Relaxed structures: P21/c MoO2(010) on Fm-3m NaBr(100)

3 cells of MoO2(010) on 5 of NaBr(100), with [001] along [001]; the film is strained by +4.6% and +2.6% in the plane and −4.5% along its normal. The learned potential PET-MAD placed the film on the substrate, for up to three pairs of terminations. DFT then relaxed up to 6 Å on each side of the interface, with the rest of the substrate held and the rest of the film rigid, and the same atoms of each slab alone.

The interface (35 Br, 30 Mo, 35 Na and 60 O atoms), relaxed in r2SCAN+rVV10:
160
Lattice="4.165 4.165 0 -12.4949 8.3299 0 0 0 46.08" pbc="T T F"
Br -2.081 2.077 6.934
Br -6.246 6.242 6.934
Br -2.081 6.242 6.934
Br -10.411 10.407 6.934
Br -6.246 10.407 6.934
Na -4.162 4.162 7.063
Na 0.003 4.162 7.063
Na -8.327 8.327 7.063
Na -4.162 8.327 7.063
Na -8.327 12.492 7.063
Na -2.074 2.085 9.925
Na -6.239 6.25 9.925
Na -2.074 6.25 9.925
Na -10.404 10.415 9.925
Na -6.239 10.415 9.925
Br -4.165 4.162 9.962
Br 0 4.162 9.962
Br -8.33 8.327 9.962
Br -4.165 8.327 9.962
Br -8.33 12.492 9.962
Na 0 0 12.895
Br -2.083 2.082 12.895
Br 2.083 2.082 12.895
Na -4.165 4.165 12.895
Na 0 4.165 12.895
Br -6.247 6.247 12.895
Br -2.082 6.247 12.895
Na -8.33 8.33 12.895
Na -4.165 8.33 12.895
Br -6.247 10.412 12.895
Br 0 0 15.84
Na -2.083 2.082 15.84
Na 2.083 2.082 15.84
Br -4.165 4.165 15.84
Br 0 4.165 15.84
Na -6.247 6.247 15.84
Na -2.082 6.247 15.84
Br -8.33 8.33 15.84
Br -4.165 8.33 15.84
Na -6.247 10.412 15.84
Na 0 0 18.785
Br -2.083 2.082 18.785
Br 2.083 2.082 18.785
Na -4.165 4.165 18.785
Na 0 4.165 18.785
Br -6.247 6.247 18.785
Br -2.082 6.247 18.785
Na -8.33 8.33 18.785
Na -4.165 8.33 18.785
Br -6.247 10.412 18.785
Na -6.212 6.241 21.603
Na -2.012 6.228 21.615
Br -4.083 8.286 21.649
Br -8.402 8.243 21.727
Na -6.331 10.34 21.728
Br -4.095 4.143 21.823
Br 4.103 4.148 21.764
Na -10.447 10.369 21.83
Na -2.098 2.061 21.921
Br -0.036 4.166 21.961
Br -6.059 6.225 24.345
Na -4.234 8.492 24.471
Br -6.432 10.173 24.609
Na -8.347 12.367 24.712
Na -8.473 8.041 24.813
Br -10.403 10.25 24.778
Br -2.219 2.121 25.007
Na 0.133 3.891 25.317
Na -3.916 4.511 25.324
Br -2.222 7.462 26.311
O -9.61 7.562 27.15
O -8.232 12.412 27.083
O -1.39 4.604 27.181
O -6.81 6.894 27.159
O 1.296 4.124 27.438
O -4.316 5.468 27.459
Mo 2.922 4.494 28.305
Mo -2.471 5.887 28.326
Mo -5.573 6.424 28.45
Mo -0.133 5.08 28.498
Mo -8.214 7.352 28.497
Mo -10.991 7.934 28.476
O -2.459 1.758 29.127
O 0.514 1.116 29.242
O -3.914 7.234 29.219
O -9.392 8.714 29.335
O -0.936 6.65 29.395
O -6.519 8 29.357
O -8.646 5.865 29.518
O 2.532 3.229 29.626
O -3.03 4.569 29.628
O -7.28 10.644 29.609
O -5.97 5.055 29.687
O -0.4 3.723 29.752
Mo 0.991 2.457 30.734
Mo -2.193 3.101 30.671
Mo -4.571 3.847 30.724
Mo -3.599 8.631 30.671
Mo -5.97 9.379 30.741
Mo -9.112 10.106 30.709
O -0.8 1.815 31.594
O -2.218 7.391 31.637
O 0.447 6.542 31.739
O -7.753 8.807 31.653
O -10.658 9.348 31.749
O -5.123 7.927 31.753
O -7.202 5.86 31.931
O 1.278 3.927 32.043
O -1.648 4.45 31.971
O -4.291 5.314 32.048
O -9.831 6.71 32.013
O -8.554 11.431 31.955
Mo 3.065 4.554 32.971
Mo -0.102 5.158 33.05
Mo -2.489 5.942 32.971
Mo -5.656 6.546 33.05
Mo -8.042 7.331 32.971
Mo -11.209 7.935 33.05
O 1.69 5.771 34.005
O -3.863 7.159 34.005
O -9.416 8.547 34.005
O 0.427 1.065 34.087
O -0.962 6.618 34.087
O -6.515 8.007 34.087
O 2.525 3.161 34.28
O -3.029 4.55 34.28
O -8.582 5.938 34.28
O -0.407 3.695 34.391
O -5.961 5.084 34.391
O -7.349 10.637 34.391
Mo 0.975 2.449 35.331
Mo -2.179 3.088 35.276
Mo -4.578 3.837 35.331
Mo -3.567 8.641 35.276
Mo -5.967 9.39 35.331
Mo -9.12 10.029 35.276
O -0.79 1.866 36.359
O 0.443 6.583 36.446
O -2.178 7.419 36.359
O -5.11 7.971 36.446
O -7.732 8.807 36.359
O -10.663 9.359 36.446
O -1.657 4.457 36.698
O -7.21 5.845 36.698
O -8.599 11.399 36.698
O 1.25 3.851 36.761
O -4.303 5.239 36.761
O -9.857 6.627 36.761
Mo 2.973 4.628 37.53
Mo -2.58 6.016 37.53
Mo -8.133 7.405 37.53
Mo -0.052 5.231 37.643
Mo -5.606 6.619 37.643
Mo -11.159 8.008 37.643
O 1.611 5.402 38.644
O -3.942 6.79 38.644
O -9.496 8.178 38.644
O 0.041 0.134 38.96
O -1.348 5.687 38.96
O -6.901 7.076 38.96

The strained slab of P21/c MoO2(010) alone (30 Mo and 60 O atoms), relaxed in r2SCAN+rVV10:
90
Lattice="4.165 4.165 0 -12.4949 8.3299 0 0 0 25.6" pbc="T T F"
O -1.333 5.102 6.932
O -6.886 6.49 6.932
O -8.274 12.043 6.932
O 1.329 4.232 7.026
O -4.224 5.621 7.026
O -9.778 7.009 7.026
Mo 2.891 4.329 8.203
Mo -2.662 5.717 8.203
Mo -8.215 7.106 8.203
Mo 0.002 4.896 8.274
Mo -5.551 6.285 8.274
Mo -11.104 7.673 8.274
O 0.444 0.92 9.004
O 1.679 5.754 8.973
O -0.944 6.473 9.004
O -3.874 7.142 8.973
O -6.498 7.862 9.003
O -9.427 8.53 8.973
O 2.471 2.982 9.386
O -3.082 4.371 9.386
O -8.635 5.759 9.386
O -0.393 3.492 9.452
O -5.946 4.88 9.452
O -7.335 10.434 9.452
Mo 0.948 2.241 10.528
Mo -2.223 2.913 10.483
Mo -4.606 3.629 10.528
Mo -3.611 8.466 10.483
Mo -5.994 9.182 10.528
Mo -9.164 9.855 10.483
O -0.84 1.611 11.393
O -2.228 7.164 11.393
O -7.781 8.553 11.393
O 0.403 6.329 11.518
O -5.15 7.717 11.518
O -10.704 9.105 11.518
O -1.663 4.25 11.741
O -7.216 5.638 11.741
O -8.604 11.192 11.741
O 1.244 3.706 11.821
O -4.309 5.094 11.821
O -5.697 10.647 11.821
Mo 3.035 4.338 12.759
Mo -0.132 4.942 12.838
Mo -2.518 5.727 12.759
Mo -5.685 6.331 12.838
Mo -8.071 7.115 12.759
Mo -11.238 7.719 12.838
O 1.661 5.555 13.793
O -3.893 6.943 13.793
O -9.446 8.332 13.793
O 0.397 0.849 13.875
O -0.991 6.403 13.875
O -6.545 7.791 13.875
O 2.495 2.946 14.069
O -3.058 4.334 14.069
O -4.446 9.887 14.069
O -0.437 3.48 14.179
O -5.99 4.868 14.179
O -7.378 10.421 14.179
Mo 0.946 2.233 15.12
Mo -2.208 2.872 15.064
Mo -4.608 3.621 15.12
Mo -3.597 8.425 15.064
Mo -5.996 9.175 15.12
Mo -9.15 9.813 15.064
O -0.82 1.65 16.147
O -2.208 7.203 16.147
O -7.761 8.592 16.147
O 0.414 6.367 16.235
O -5.139 7.755 16.235
O -10.693 9.144 16.235
O 1.22 3.635 16.549
O -1.686 4.241 16.486
O -4.333 5.023 16.549
O -7.24 5.63 16.486
O -5.721 10.576 16.549
O -8.628 11.183 16.486
Mo 2.944 4.412 17.318
Mo -2.61 5.801 17.318
Mo -8.163 7.189 17.318
Mo -0.082 5.015 17.431
Mo -5.635 6.404 17.431
Mo -11.188 7.792 17.431
O 1.582 5.186 18.432
O -3.972 6.574 18.432
O -9.525 7.963 18.432
O -1.377 5.472 18.749
O -6.93 6.86 18.749
O -8.319 12.413 18.749
